Relaxed crystal structures

CaBe2Ge2 (I4/mmm), relaxed in r2SCAN:
{"group": "I4/mmm", "cell": {"a": 3.998, "c": 10.004}, "sites": [["Ca", "2a", 0, 0, 0], ["Be", "4d", 0, 0.5, 0.25], ["Ge", "4e", 0, 0, 0.3735]]}

CaPd2Al2 (I4/mmm), relaxed in r2SCAN:
{"group": "I4/mmm", "cell": {"a": 4.327, "c": 10.249}, "sites": [["Ca", "2a", 0, 0, 0], ["Pd", "4d", 0, 0.5, 0.25], ["Al", "4e", 0, 0, 0.3687]]}
